Relaxed point defects in Cu2HgGeTe2S2 (Fmm2)

Each is one defect in a periodic cell, named by the atoms that it adds and removes. Nearby atoms may have rearranged, and its site needn't be the most stable one. Unless it was free, the lattice is the bulk crystal's, which may come from another functional.

One S vacancy (Cu12Ge6Hg6S11Te12), relaxed in r2SCAN:
47
Lattice="-4.1426 8.3323 5.6008 -4.1426 8.3323 -5.6008 -8.2853 -8.3323 0" pbc="T T T"
Cu -6.141 6.225 -5.552
S -6.052 4.156 -4.54
S -6.34 8.274 -4.535
Ge -8.401 0.028 -3.216
Ge -12.425 4.096 -3.224
Ge -4.214 4.148 -3.199
Ge -8.181 8.331 -3.188
Hg -8.435 4.192 -3.096
Hg -12.402 -0.001 -3.036
Te -8.149 1.962 -1.464
Te -4.057 2.205 -1.501
Te -12.503 6.083 -1.536
Te -8.299 6.416 -1.476
Te -8.243 10.266 -1.471
Te -8.205 -1.879 -1.448
Te -12.38 2.225 -1.396
Te -4.142 6.074 -1.44
Cu -10.233 -2.835 -0.391
Cu -10.181 2.82 -0.377
Cu -6.302 -6.316 -0.004
Cu -6.11 -2.13 0.035
Cu -1.959 1.958 0.001
Cu -14.617 6.242 -0.035
Cu -10.429 6.354 -0.008
Cu -10.384 10.469 -0.027
Cu -6.073 2.109 0.063
Cu -6.226 6.32 0.05
Cu -6.198 10.399 0.108
S -6.444 -4.223 0.99
S -5.85 -0.025 0.981
S -6.479 4.183 0.979
S -14.356 8.289 0.997
S -10.678 8.406 1.024
S -6.506 12.52 1.031
S -10.165 -4.398 1.144
S -6.159 8.336 1.107
S -10.219 4.375 1.155
Ge -12.235 -0.032 1.95
Ge -8.311 4.233 2.359
Hg -8.457 8.327 2.456
Hg -7.674 0.021 2.731
Hg -12.762 4.114 2.73
Hg -4.466 4.229 2.697
Te -12.409 1.757 4.002
Te -4.177 6.556 4.021
Te -8.349 2.278 4.08
Te -8.201 6.129 4.12

One S vacancy (Cu12Ge6Hg6S11Te12), relaxed in HSE06:
47
Lattice="-4.1426 8.3323 5.6008 -4.1426 8.3323 -5.6008 -8.2853 -8.3323 0" pbc="T T T"
S -10.578 4.112 -4.566
S -10.179 -0.016 -4.547
S -6.035 4.151 -4.521
S -6.339 8.273 -4.505
Ge -8.36 0.019 -3.207
Ge -12.417 4.116 -3.228
Ge -4.205 4.15 -3.2
Ge -8.153 8.33 -3.183
Hg -8.379 4.185 -3.105
Hg -12.382 0.01 -3.033
Te -12.494 6.087 -1.566
Te -8.218 -1.881 -1.477
Te -8.152 1.944 -1.503
Te -4.069 2.221 -1.52
Te -4.177 6.082 -1.488
Te -8.311 6.41 -1.511
Te -8.259 10.265 -1.507
Te -12.413 2.245 -1.444
Cu -10.275 -2.791 -0.367
Cu -10.21 2.784 -0.379
Cu -6.124 -2.15 0.024
Cu -1.979 1.968 0.018
Cu -14.607 6.26 -0.02
Cu -10.425 6.33 -0.005
Cu -6.256 6.301 0.038
Cu -10.392 10.449 -0.015
Cu -10.297 14.553 0.03
Cu -6.085 2.103 0.054
Cu -6.226 10.404 0.095
S -5.8 -0.035 0.998
S -6.492 4.173 1.014
S -6.183 8.328 1.098
S -10.663 8.382 1.066
S -6.515 12.529 1.054
S -10.155 -4.366 1.181
S -10.213 4.341 1.183
Ge -12.276 -0.025 1.959
Ge -8.312 4.225 2.36
Hg -8.4 8.337 2.459
Hg -7.632 0.024 2.741
Hg -12.746 4.107 2.732
Hg -4.457 4.25 2.707
Te -12.438 1.751 3.985
Te -8.342 2.278 4.047
Te -4.18 6.573 4.008
Te -8.22 6.114 4.084
Cu -10.442 2.032 5.574

One Cu vacancy (Cu11Ge6Hg6S12Te12, charge -1), loosely relaxed in r2SCAN:
47
Lattice="-4.1426 8.3323 5.6008 -4.1426 8.3323 -5.6008 -8.2853 -8.3323 0" pbc="T T T"
Cu -6.154 6.228 -5.561
S -6.023 4.145 -4.548
Ge -8.351 -0.06 -3.26
Ge -12.455 4.23 -3.27
Hg -12.388 0.034 -3.162
Ge -4.179 4.155 -3.238
Ge -8.282 8.33 -3.243
Hg -8.644 4.113 -3.11
Te -8.217 -1.936 -1.496
Te -8.217 1.919 -1.545
Te -4.04 2.24 -1.501
Te -12.38 2.285 -1.54
Te -12.377 6.108 -1.505
Te -4.078 6.109 -1.53
Te -8.237 6.367 -1.541
Te -8.253 10.246 -1.491
Cu -1.908 2.081 -0.072
Cu -10.395 10.445 -0.065
Cu -10.304 -2.101 0.024
Cu -6.159 -1.964 0.038
Cu -10.308 2.106 -0.014
Cu -6.132 2.102 -0.002
Cu -14.44 6.144 0.023
Cu -10.298 6.226 0.021
Cu -6.164 6.279 -0.023
Cu -6.16 10.355 0.008
S -6.526 -4.047 0.94
S -10.178 -4.187 1.03
S -10.604 -0.001 1
S -2.278 0.008 1
S -10.133 4.161 1.05
S -6.431 4.187 0.977
S -14.27 8.189 0.983
S -10.611 8.328 0.984
S -6.434 12.426 1.018
S -6.021 0.057 1.072
S -6.022 8.309 1.057
Ge -8.281 4.169 2.372
Ge -4.173 8.343 2.391
Hg -4.289 4.149 2.511
Hg -8.5 8.355 2.509
Hg -8.453 0.086 2.608
Hg -12.647 4.075 2.634
Te -8.218 6.133 4.094
Te -4.086 6.382 4.101
Te -12.192 1.877 4.154
Te -8.379 2.34 4.169

One Cu vacancy (Cu11Ge6Hg6S12Te12, charge -1), relaxed in HSE06:
47
Lattice="-4.1426 8.3323 5.6008 -4.1426 8.3323 -5.6008 -8.2853 -8.3323 0" pbc="T T T"
Cu -6.167 6.223 -5.56
S -6.413 8.342 -4.571
S -6.001 4.139 -4.515
Ge -8.334 -0.051 -3.259
Ge -12.45 4.223 -3.259
Hg -12.345 0.045 -3.166
Ge -4.166 4.166 -3.234
Ge -8.264 8.338 -3.246
Hg -8.672 4.13 -3.099
Te -8.228 1.903 -1.564
Te -12.384 2.283 -1.564
Te -4.096 6.125 -1.564
Te -8.244 6.38 -1.578
Te -8.23 -1.93 -1.529
Te -4.042 2.257 -1.522
Te -12.383 6.109 -1.526
Te -8.255 10.247 -1.52
Cu -1.889 2.082 -0.071
Cu -10.398 10.446 -0.076
Cu -10.328 -2.103 0.007
Cu -6.17 -2 0.036
Cu -10.312 2.097 -0.004
Cu -6.148 2.081 -0.005
Cu -14.448 6.164 0.026
Cu -10.302 6.215 0.011
Cu -6.175 6.267 -0.024
Cu -6.17 10.355 0.001
S -6.549 -4.097 0.941
S -10.615 -0.006 1.028
S -6.43 4.174 1.004
S -14.248 8.236 0.996
S -10.62 8.326 0.996
S -6.439 12.439 1.043
S -10.165 -4.182 1.064
S -6 0.032 1.103
S -10.111 4.157 1.085
S -6.006 8.305 1.084
Ge -8.267 4.167 2.372
Ge -4.168 8.355 2.394
Hg -4.273 4.159 2.517
Hg -8.501 8.356 2.521
Hg -8.456 0.1 2.616
Hg -12.653 4.075 2.65
Te -12.145 1.866 4.146
Te -8.411 2.351 4.141
Te -8.221 6.116 4.067
Te -4.101 6.398 4.065

One Cu vacancy (Cu11Ge6Hg6S12Te12, atomic moments summing to 0.8 μB), relaxed in HSE06:
47
Lattice="-4.1426 8.3323 5.6008 -4.1426 8.3323 -5.6008 -8.2853 -8.3323 0" pbc="T T T"
Cu -6.166 6.221 -5.553
S -6.426 8.337 -4.559
S -5.993 4.138 -4.518
Ge -8.347 -0.046 -3.252
Hg -12.35 0.07 -3.178
Ge -12.457 4.22 -3.249
Ge -4.165 4.163 -3.223
Ge -8.286 8.345 -3.234
Hg -8.666 4.096 -3.113
Te -8.219 1.894 -1.552
Te -12.378 2.279 -1.553
Te -4.101 6.149 -1.57
Te -8.252 6.363 -1.58
Te -8.234 -1.945 -1.533
Te -4.033 2.257 -1.513
Te -12.395 6.143 -1.535
Te -8.25 10.247 -1.51
Cu -1.873 2.078 -0.062
Cu -10.392 10.443 -0.077
Cu -10.332 -2.103 0.001
Cu -6.166 -1.998 0.025
Cu -10.299 2.091 0
Cu -6.136 2.08 -0.004
Cu -14.451 6.173 0.03
Cu -10.307 6.209 0.004
Cu -6.177 6.269 -0.024
Cu -6.162 10.352 0.002
S -6.549 -4.092 0.949
S -10.619 -0.015 1.033
S -6.419 4.174 1.006
S -14.264 8.246 1
S -10.626 8.319 0.999
S -6.438 12.444 1.044
S -10.165 -4.181 1.058
S -6.013 0.029 1.099
S -10.101 4.157 1.079
S -6.02 8.305 1.085
Ge -8.258 4.156 2.375
Ge -4.181 8.365 2.395
Hg -4.252 4.137 2.494
Hg -8.512 8.38 2.509
Hg -8.45 0.134 2.597
Hg -12.653 4.048 2.637
Te -8.21 6.131 4.058
Te -4.107 6.382 4.064
Te -12.133 1.86 4.155
Te -8.407 2.354 4.151

Ge in place of one S atom (Cu12Ge7Hg6S11Te12, charge -2), loosely relaxed in r2SCAN:
48
Lattice="-4.1426 8.3323 5.6008 -4.1426 8.3323 -5.6008 -8.2853 -8.3323 0" pbc="T T T"
S -10.541 4.097 -4.573
S -6.344 8.227 -4.597
S -10.177 -0.035 -4.548
Ge -4.443 4.564 -3.252
Ge -8.325 0.001 -3.227
Ge -12.428 4.18 -3.202
Hg -8.241 4.17 -3.234
Ge -8.237 8.271 -3.247
Hg -4.313 8.347 -2.982
Te -8.025 -1.991 -1.589
Te -8.235 10.237 -1.557
Te -8.144 1.956 -1.518
Te -4.083 2.473 -1.473
Te -12.207 6.109 -1.453
Te -8.086 6.349 -1.507
Te -12.429 2.339 -1.445
Te -3.771 6.475 -0.972
Cu -10.253 2.33 -0.173
Cu -10.434 10.269 -0.211
Cu -14.361 6.269 -0.056
Cu -2.005 1.997 -0.004
Cu -14.356 10.375 -0.026
Cu -10.271 14.47 -0.008
Cu -6.029 -2.152 0.113
Cu -6.073 2.041 0.086
Cu -10.127 6.271 0.084
Cu -6.091 6.364 0.146
Cu -6.264 10.405 0.084
Cu -9.811 -2.101 0.234
Ge -10.825 0.151 0.581
S -10.295 12.294 0.82
S -6.602 12.548 0.945
S -6.44 4.162 1.01
S -10.591 8.323 1.019
S -10.112 -4.229 1.055
S -5.926 -0.067 1.066
S -10.148 4.209 1.079
S -6.317 8.4 1.218
Hg -8.909 -0.417 2.195
Ge -4.315 8.34 2.299
Ge -8.304 4.095 2.364
Hg -4.258 4.202 2.522
Hg -13.038 4.095 2.628
Hg -8.607 8.473 2.755
Te -8.306 1.961 3.84
Te -12.368 1.891 4.115
Te -8.196 6.054 4.076
Te -4.076 6.443 4.101

Ge in place of one S atom (Cu12Ge7Hg6S11Te12), relaxed in r2SCAN:
48
Lattice="-4.1426 8.3323 5.6008 -4.1426 8.3323 -5.6008 -8.2853 -8.3323 0" pbc="T T T"
S -10.573 4.127 -4.574
S -6.363 8.297 -4.557
S -10.2 -0.022 -4.545
Ge -8.335 -0.015 -3.246
Ge -12.403 4.231 -3.168
Ge -4.247 4.205 -3.223
Ge -8.252 8.302 -3.209
Hg -8.366 4.187 -3.138
Hg -4.263 8.395 -3.005
Te -8.054 -1.974 -1.571
Te -12.359 6.275 -1.582
Te -8.062 1.924 -1.524
Te -4.073 2.277 -1.469
Te -8.224 6.376 -1.477
Te -8.176 10.244 -1.497
Te -12.337 2.283 -1.353
Te -4.067 6.114 -1.43
Cu -10.131 -2.442 -0.221
Cu -10.116 2.284 -0.123
Cu -14.442 6.277 -0.081
Cu -1.987 2.049 0.035
Cu -10.354 6.182 -0.008
Cu -14.426 10.381 0.011
Cu -10.27 10.372 0.002
Cu -10.233 14.563 0.019
Cu -6.063 -2.091 0.133
Cu -6.177 6.291 0.06
Cu -6.169 10.396 0.103
Cu -6.063 2.047 0.155
Ge -10.635 -0.137 0.513
S -6.447 4.161 1.024
S -10.608 8.305 1.002
S -10.195 12.45 0.985
S -6.523 12.552 0.959
S -10.136 -4.257 1.145
S -5.952 -0.033 1.116
S -10.138 4.172 1.111
S -6.235 8.332 1.13
Ge -4.221 8.385 2.2
Hg -8.882 0.229 2.287
Ge -8.281 4.165 2.421
Hg -12.859 4.087 2.598
Hg -4.359 4.182 2.612
Hg -8.548 8.351 2.6
Te -4.094 6.498 4.04
Te -12.37 1.875 4.108
Te -8.188 2.209 4.118
Te -8.187 6.098 4.149

Ge in place of one S atom (Cu12Ge7Hg6S11Te12, charge -1, atomic moments summing to 0.7 μB), loosely relaxed in r2SCAN:
48
Lattice="-4.1426 8.3323 5.6008 -4.1426 8.3323 -5.6008 -8.2853 -8.3323 0" pbc="T T T"
S -6.372 8.284 -4.562
S -10.187 -0.024 -4.539
Ge -8.324 -0.006 -3.237
Ge -12.459 4.232 -3.165
Hg -8.395 4.175 -3.156
Ge -4.279 4.239 -3.23
Ge -8.259 8.301 -3.216
Hg -4.284 8.415 -2.994
Te -8.057 -1.977 -1.58
Te -8.094 1.938 -1.528
Te -4.067 2.302 -1.472
Te -12.328 6.245 -1.53
Te -8.205 6.371 -1.493
Te -8.183 10.252 -1.514
Te -12.327 2.311 -1.385
Te -4 6.142 -1.423
Cu -10.101 -2.337 -0.14
Cu -10.15 2.211 -0.073
Cu -14.434 6.272 -0.067
Cu -1.979 2.032 0.038
Cu -10.29 6.202 0.04
Cu -6.129 6.307 0.016
Cu -14.429 10.385 0.023
Cu -10.276 10.357 -0.032
Cu -10.291 14.543 0.03
Cu -6.076 -2.085 0.128
Cu -6.072 2.066 0.126
Cu -6.165 10.385 0.063
Ge -10.664 -0.101 0.561
S -6.463 -4.193 1.025
S -6.424 4.18 1.017
S -10.592 8.311 1.01
S -10.222 12.417 0.967
S -6.536 12.533 0.96
S -10.162 -4.241 1.094
S -5.953 -0.02 1.099
S -10.118 4.159 1.099
S -6.226 8.332 1.128
Ge -4.217 8.344 2.227
Hg -8.859 0.133 2.305
Ge -8.272 4.147 2.407
Hg -12.867 4.083 2.593
Hg -4.296 4.207 2.577
Hg -8.52 8.371 2.608
Te -12.368 1.87 4.109
Te -8.201 2.19 4.103
Te -8.21 6.088 4.128
Te -4.118 6.481 4.091

Ge in place of one S atom (Cu12Ge7Hg6S11Te12), loosely relaxed in HSE06:
48
Lattice="-4.1426 8.3323 5.6008 -4.1426 8.3323 -5.6008 -8.2853 -8.3323 0" pbc="T T T"
S -10.174 -0.016 -4.511
S -10.57 4.115 -4.529
S -6.365 8.303 -4.526
Ge -8.314 -0.012 -3.247
Ge -4.241 4.176 -3.22
Ge -8.239 8.305 -3.214
Ge -12.371 4.237 -3.139
Hg -8.34 4.186 -3.126
Hg -4.243 8.39 -3.016
Te -8.048 -1.957 -1.592
Te -8.076 1.913 -1.554
Te -12.359 6.291 -1.614
Te -4.083 2.275 -1.49
Te -4.074 6.089 -1.489
Te -8.227 6.387 -1.511
Te -8.186 10.243 -1.531
Te -12.337 2.259 -1.352
Cu -10.134 -2.493 -0.266
Cu -10.113 2.292 -0.107
Cu -14.434 6.27 -0.066
Cu -10.343 6.194 -0.009
Cu -6.178 6.29 0.038
Cu -14.426 10.381 -0.011
Cu -10.273 10.369 -0.001
Cu -10.268 14.564 0.01
Cu -6.073 -2.107 0.148
Cu -6.093 2.04 0.145
Cu -1.992 2.058 0.052
Cu -6.198 10.39 0.095
Ge -10.675 -0.181 0.497
S -6.454 4.168 1.035
S -10.611 8.311 1.026
S -10.183 12.451 1.02
S -6.544 12.543 0.991
S -5.926 -0.035 1.137
S -6.224 8.329 1.145
S -10.098 -4.248 1.207
S -10.127 4.184 1.153
Ge -4.232 8.386 2.223
Hg -8.885 0.265 2.275
Ge -8.272 4.181 2.414
Hg -12.868 4.106 2.612
Hg -4.38 4.197 2.63
Hg -8.516 8.349 2.589
Te -4.095 6.508 4.03
Te -12.387 1.88 4.081
Te -8.184 2.232 4.084
Te -8.213 6.099 4.119

Ge in place of one S atom (Cu12Ge7Hg6S11Te12, charge -1, atomic moments summing to 0.6 μB), loosely relaxed in HSE06:
48
Lattice="-4.1426 8.3323 5.6008 -4.1426 8.3323 -5.6008 -8.2853 -8.3323 0" pbc="T T T"
S -10.159 -0.008 -4.508
S -10.612 4.133 -4.536
S -6.377 8.288 -4.531
Ge -8.301 -0.006 -3.243
Ge -4.26 4.213 -3.229
Ge -8.249 8.308 -3.217
Ge -12.435 4.23 -3.144
Hg -8.381 4.181 -3.145
Hg -4.267 8.415 -2.995
Te -8.075 -1.964 -1.602
Te -8.099 1.931 -1.568
Te -12.341 6.258 -1.574
Te -4.083 2.297 -1.499
Te -4.029 6.119 -1.481
Te -8.218 6.384 -1.522
Te -8.188 10.251 -1.542
Te -12.309 2.302 -1.397
Cu -10.137 -2.38 -0.164
Cu -10.127 2.226 -0.055
Cu -14.431 6.275 -0.056
Cu -1.992 2.033 0.044
Cu -10.312 6.19 0.023
Cu -6.147 6.295 0.02
Cu -14.434 10.391 -0.003
Cu -10.28 10.353 -0.023
Cu -10.298 14.544 0.018
Cu -6.099 -2.101 0.133
Cu -6.102 2.049 0.117
Cu -6.17 10.379 0.057
Ge -10.687 -0.121 0.532
S -6.427 4.167 1.047
S -10.595 8.303 1.028
S -10.205 12.424 1.009
S -6.55 12.529 0.984
S -5.932 -0.03 1.126
S -10.094 4.171 1.147
S -6.201 8.329 1.15
S -10.141 -4.247 1.154
Ge -4.203 8.35 2.241
Hg -8.861 0.169 2.296
Ge -8.257 4.164 2.416
Hg -12.877 4.1 2.604
Hg -4.292 4.221 2.589
Hg -8.481 8.363 2.589
Te -12.387 1.876 4.079
Te -8.194 2.212 4.08
Te -8.229 6.096 4.111
Te -4.116 6.495 4.073

Ge in place of one S atom (Cu12Ge7Hg6S11Te12, charge -2), loosely relaxed in HSE06:
48
Lattice="-4.1426 8.3323 5.6008 -4.1426 8.3323 -5.6008 -8.2853 -8.3323 0" pbc="T T T"
S -6.34 8.229 -4.559
S -10.161 -0.044 -4.504
S -10.564 4.082 -4.544
Ge -8.306 -0.013 -3.228
Ge -12.42 4.181 -3.193
Hg -8.226 4.16 -3.242
Ge -4.429 4.563 -3.228
Ge -8.218 8.264 -3.242
Hg -4.297 8.353 -2.972
Te -8.014 -2.002 -1.627
Te -8.15 1.94 -1.562
Te -8.219 10.227 -1.59
Te -12.41 2.341 -1.465
Te -4.113 2.476 -1.497
Te -12.222 6.109 -1.494
Te -8.084 6.344 -1.54
Te -3.74 6.492 -0.973
Cu -10.241 2.344 -0.166
Cu -10.417 10.263 -0.212
Cu -14.376 6.26 -0.062
Cu -2.038 2.003 0.004
Cu -14.394 10.356 -0.041
Cu -10.298 14.469 -0.019
Cu -6.038 -2.172 0.122
Cu -6.108 2.024 0.082
Cu -10.133 6.263 0.069
Cu -6.079 6.368 0.142
Cu -6.245 10.413 0.078
Cu -9.791 -2.098 0.238
Ge -10.856 0.149 0.554
S -10.284 12.298 0.85
S -6.44 4.166 1.031
S -10.597 8.317 1.042
S -6.622 12.551 0.967
S -10.101 -4.216 1.092
S -5.891 -0.082 1.09
S -10.117 4.215 1.117
S -6.308 8.406 1.243
Hg -8.909 -0.367 2.199
Ge -4.313 8.338 2.301
Ge -8.287 4.099 2.367
Hg -4.257 4.207 2.529
Hg -13.076 4.103 2.634
Hg -8.582 8.475 2.755
Te -8.303 1.976 3.825
Te -12.402 1.9 4.084
Te -8.217 6.052 4.052
Te -4.098 6.452 4.077

One Hg vacancy (Cu12Ge6Hg5S12Te12, charge -2), loosely relaxed in r2SCAN:
47
Lattice="-4.1426 8.3323 5.6008 -4.1426 8.3323 -5.6008 -8.2853 -8.3323 0" pbc="T T T"
Cu -10.288 2.06 -5.517
Cu -6.174 6.271 -5.467
S -6.001 4.154 -4.527
Ge -8.255 -0.012 -3.275
Ge -8.327 8.346 -3.282
Ge -12.457 4.036 -3.173
Ge -4.158 4.287 -3.162
Hg -8.438 4.177 -3.067
Te -12.402 1.919 -1.757
Te -4.102 6.411 -1.746
Te -8.252 -1.926 -1.499
Te -8.235 1.914 -1.512
Te -4.063 2.314 -1.469
Te -12.381 6.017 -1.486
Te -8.233 6.434 -1.512
Te -8.23 10.271 -1.517
Cu -10.456 -2.102 -0.058
Cu -10.449 2.097 -0.105
Cu -6.063 6.275 -0.086
Cu -6.056 10.383 -0.058
Cu -6.164 -2.057 -0.019
Cu -6.167 2.069 0.003
Cu -10.293 6.218 0.001
Cu -10.305 10.443 -0.015
Cu -2.024 2.094 0.089
Cu -14.45 6.262 0.051
S -6.452 -4.157 1.019
S -10.144 -4.141 1.043
S -10.597 0.006 1.009
S -10.168 4.118 1.002
S -6.426 4.191 0.969
S -14.205 8.319 1.038
S -10.502 8.33 1.001
S -6.45 12.459 1.001
S -6.094 -0.006 1.063
S -2.353 0.017 1.056
S -6.009 8.313 1.058
Ge -8.307 4.17 2.334
Ge -4.162 8.338 2.385
Hg -12.597 4.145 2.525
Hg -4.268 4.2 2.516
Hg -8.462 -0.058 2.559
Hg -8.405 8.39 2.579
Te -12.368 1.923 4.143
Te -8.243 2.241 4.083
Te -8.195 6.092 4.095
Te -4.11 6.43 4.151

One Hg vacancy (Cu12Ge6Hg5S12Te12, charge -2), relaxed in HSE06:
47
Lattice="-4.1426 8.3323 5.6008 -4.1426 8.3323 -5.6008 -8.2853 -8.3323 0" pbc="T T T"
Cu -10.308 2.052 -5.522
Cu -6.191 6.262 -5.47
S -10.605 4.166 -4.554
S -5.986 4.149 -4.493
Ge -8.233 0.003 -3.273
Ge -8.338 8.344 -3.268
Ge -12.445 4.038 -3.16
Ge -4.147 4.293 -3.155
Hg -8.426 4.185 -3.061
Te -12.401 1.913 -1.787
Te -4.093 6.424 -1.787
Te -8.263 -1.907 -1.543
Te -8.25 1.914 -1.535
Te -4.071 2.326 -1.491
Te -12.403 6.019 -1.507
Te -8.234 6.443 -1.527
Te -8.233 10.262 -1.539
Cu -10.462 -2.113 -0.073
Cu -10.458 2.108 -0.102
Cu -6.034 6.274 -0.097
Cu -6.057 10.385 -0.078
Cu -6.188 -2.075 -0.024
Cu -6.182 2.066 -0.001
Cu -10.312 6.217 -0.005
Cu -10.309 10.436 -0.013
Cu -2.032 2.074 0.095
Cu -14.465 6.25 0.053
S -10.604 0.005 1.031
S -6.433 4.195 0.998
S -10.492 8.329 1.036
S -6.466 12.46 1.026
S -10.127 -4.152 1.077
S -6.088 -0.016 1.085
S -2.39 0.006 1.075
S -10.144 4.129 1.052
S -14.162 8.314 1.057
S -5.989 8.319 1.086
Ge -8.288 4.174 2.343
Ge -4.15 8.341 2.385
Hg -12.603 4.162 2.527
Hg -4.24 4.195 2.517
Hg -8.449 -0.051 2.558
Hg -8.371 8.396 2.584
Te -12.377 1.923 4.106
Te -8.26 2.251 4.059
Te -8.211 6.086 4.072
Te -4.122 6.435 4.108

One Hg vacancy (Cu12Ge6Hg5S12Te12, charge -1, atomic moments summing to 0.8 μB), relaxed in HSE06:
47
Lattice="-4.1426 8.3323 5.6008 -4.1426 8.3323 -5.6008 -8.2853 -8.3323 0" pbc="T T T"
Cu -6.187 6.256 -5.469
S -10.612 4.141 -4.556
S -5.985 4.142 -4.498
Ge -8.248 0.006 -3.269
Ge -8.33 8.338 -3.268
Ge -12.464 4.059 -3.182
Hg -8.398 4.23 -3.099
Ge -4.156 4.279 -3.143
Te -12.414 1.868 -1.833
Te -4.097 6.428 -1.796
Te -8.161 10.295 -1.551
Te -8.259 -1.892 -1.527
Te -8.321 1.951 -1.547
Te -4.121 2.305 -1.484
Te -12.413 6.013 -1.496
Te -8.235 6.45 -1.513
Cu -10.465 -2.12 -0.09
Cu -10.506 2.119 -0.102
Cu -6.02 6.275 -0.103
Cu -6.015 10.386 -0.065
Cu -6.182 -2.09 -0.015
Cu -6.235 2.066 0.006
Cu -10.314 6.225 0.005
Cu -14.427 10.367 0.05
Cu -10.255 10.435 -0.006
Cu -2.053 2.057 0.086
Cu -14.467 6.252 0.06
S -10.601 0.002 1.043
S -6.441 4.196 1.006
S -10.496 8.342 1.045
S -6.465 12.457 1.035
S -10.143 -4.158 1.063
S -6.088 -0.018 1.093
S -2.387 -0.003 1.075
S -10.147 4.136 1.066
S -14.191 8.315 1.07
S -5.97 8.315 1.084
Ge -12.427 0.011 2.405
Ge -8.289 4.167 2.356
Hg -8.436 -0.066 2.539
Hg -12.61 4.179 2.546
Hg -4.231 4.235 2.483
Hg -8.34 8.38 2.579
Te -12.38 1.938 4.115
Te -8.206 2.224 4.067
Te -8.207 6.086 4.08
Te -4.123 6.431 4.119

One interstitial S atom (Cu12Ge6Hg6S13Te12, charge -2), loosely relaxed in r2SCAN:
49
Lattice="-4.1426 8.3323 5.6008 -4.1426 8.3323 -5.6008 -8.2853 -8.3323 0" pbc="T T T"
Cu -10.315 2.054 -5.455
S -8.107 5.945 -4.729
S -10.404 -0.053 -4.48
Ge -8.288 7.932 -3.376
Ge -8.513 -0.028 -3.225
Ge -3.993 3.977 -3.175
Ge -12.614 4.141 -3.199
Hg -8.244 4.204 -2.973
Hg -4.443 8.239 -3.009
Te -4.033 1.988 -1.566
Te -8.194 10.077 -1.595
Te -8.221 1.942 -1.529
Te -12.408 2.207 -1.459
Te -4.052 5.986 -1.497
Te -12.486 6.102 -1.481
Te -8.181 -1.893 -1.413
Te -8.326 6.479 -1.136
Cu -10.278 -1.993 0.043
Cu -10.268 2.013 0.003
Cu -6.107 2.034 -0.007
Cu -2.069 2.361 0.002
Cu -14.568 6.223 0.029
Cu -6.095 -2.049 0.137
Cu -6.092 6.08 0.052
Cu -10.087 10.15 0.135
Cu -6.223 10.312 0.052
Cu -10.508 6.021 0.177
S -11.061 8.194 0.813
S -5.541 8.212 0.839
S -2.255 0.334 0.994
S -6.434 4.055 1.046
S -9.806 12.196 1.041
S -6.294 12.422 1.043
S -6.717 -4.202 1.052
S -10.349 -4.043 1.128
S -10.158 4.007 1.12
S -10.355 0.014 1.165
S -6.153 0.094 1.168
Hg -8.211 8.714 1.423
Ge -12.265 0.006 2.435
Ge -8.29 4.292 2.409
Hg -12.527 4.221 2.588
Hg -4.338 4.113 2.677
Hg -8.266 0.23 2.805
Te -8.4 6.703 3.354
Te -12.328 1.955 4.156
Te -4.25 6.41 4.185
Te -8.164 2.513 4.358
Cu -6.543 6.934 5.127

One interstitial S atom (Cu12Ge6Hg6S13Te12), loosely relaxed in r2SCAN:
49
Lattice="-4.1426 8.3323 5.6008 -4.1426 8.3323 -5.6008 -8.2853 -8.3323 0" pbc="T T T"
S -10.761 -0.899 -4.21
Ge -7.838 0.152 -3.268
Ge -8.406 8.322 -3.285
Ge -4.129 4.111 -3.218
Ge -12.422 4.249 -3.211
Hg -8.355 4.153 -3.173
Hg -4.612 8.425 -3.13
Te -8.346 -1.834 -1.665
Te -12.278 2.251 -1.56
Te -8.266 6.403 -1.576
Te -8.1 10.288 -1.638
Te -8.092 1.996 -1.49
Te -4.137 6.106 -1.539
Te -4.026 2.258 -1.423
Te -12.454 6.115 -1.401
Cu -6.337 -1.882 -0.134
Cu -14.649 5.788 -0.124
Cu -6.19 6.284 -0.06
Cu -6.078 10.247 -0.051
Cu -10.11 10.432 -0.093
Cu -5.98 -5.804 -0.019
Cu -10.39 -2.106 0.002
Cu -10.217 2.091 -0.023
Cu -1.898 2.061 -0.012
Cu -10.299 6.259 -0.028
Cu -10.365 14.482 0.015
Cu -6.088 2.134 0.067
S -13.566 8.819 0.7
S -2.443 -0.059 0.887
S -6.472 4.249 0.926
S -10.053 -4.166 0.96
S -6.435 -3.89 1.016
S -10.546 -0.005 0.955
S -6.127 0.063 1.047
S -10.145 4.147 0.995
S -5.932 8.27 1.026
S -10.168 8.369 0.972
S -6.412 12.206 1.045
S -10.097 12.439 1.015
Hg -4.196 4.117 2.277
Ge -8.283 4.247 2.303
Ge -12.368 -0.045 2.376
Hg -8.527 0.015 2.601
Hg -12.483 4.125 2.561
Hg -8.075 8.374 2.588
Te -8.079 2.328 4.015
Te -4.208 6.272 3.963
Te -12.226 1.881 4.149
Te -8.302 6.113 4.108

One interstitial S atom (Cu12Ge6Hg6S13Te12, charge -1, atomic moments summing to 0.7 μB), loosely relaxed in r2SCAN:
49
Lattice="-4.1426 8.3323 5.6008 -4.1426 8.3323 -5.6008 -8.2853 -8.3323 0" pbc="T T T"
Cu -6.255 6.267 -5.536
S -6.266 4.178 -4.54
S -10.212 0.125 -4.402
Ge -12.326 4.191 -3.592
Ge -4.378 4.197 -3.296
Ge -8.195 8.431 -3.335
Ge -8.285 0.028 -3.164
Hg -8.651 4.1 -3.089
Hg -4.333 8.58 -2.872
Te -4.084 2.243 -1.63
Te -4.103 6.146 -1.565
Te -8.286 6.427 -1.633
Te -8.205 -1.956 -1.519
Te -12.319 2.591 -1.451
Te -8.186 10.306 -1.515
Te -8.197 1.946 -1.417
Te -12.272 5.56 -0.27
Cu -1.945 2.051 -0.197
Cu -6.209 6.31 -0.14
Cu -10.303 -2.106 -0.045
Cu -6.047 2.244 -0.011
Cu -14.574 6.475 0.025
Cu -10.316 10.509 0.006
Cu -6.157 10.512 0.02
Cu -10.245 2.071 0.139
Cu -6.27 -2.115 0.262
Cu -9.969 6.388 0.307
S -6.326 -4.532 0.691
S -5.706 0.125 0.816
S -10.147 -4.248 0.86
S -10.781 -0.017 0.94
S -6.168 8.384 0.935
S -6.835 12.597 0.879
S -2.133 0.06 0.982
S -6.146 4.279 1.005
S -9.651 4.136 1.057
S -10.568 8.456 1.057
S -7.661 -2.016 2.17
Hg -12.467 4.255 2.194
Ge -4.347 8.39 2.24
Ge -7.935 4.026 2.432
Hg -3.988 4.193 2.472
Hg -8.401 8.199 2.582
Hg -9.527 -0.624 3.385
Te -7.924 1.826 3.771
Te -12.324 2.048 3.868
Te -4.214 6.484 4.055
Te -8.283 5.977 4.161
Cu -10.058 1.753 5.207
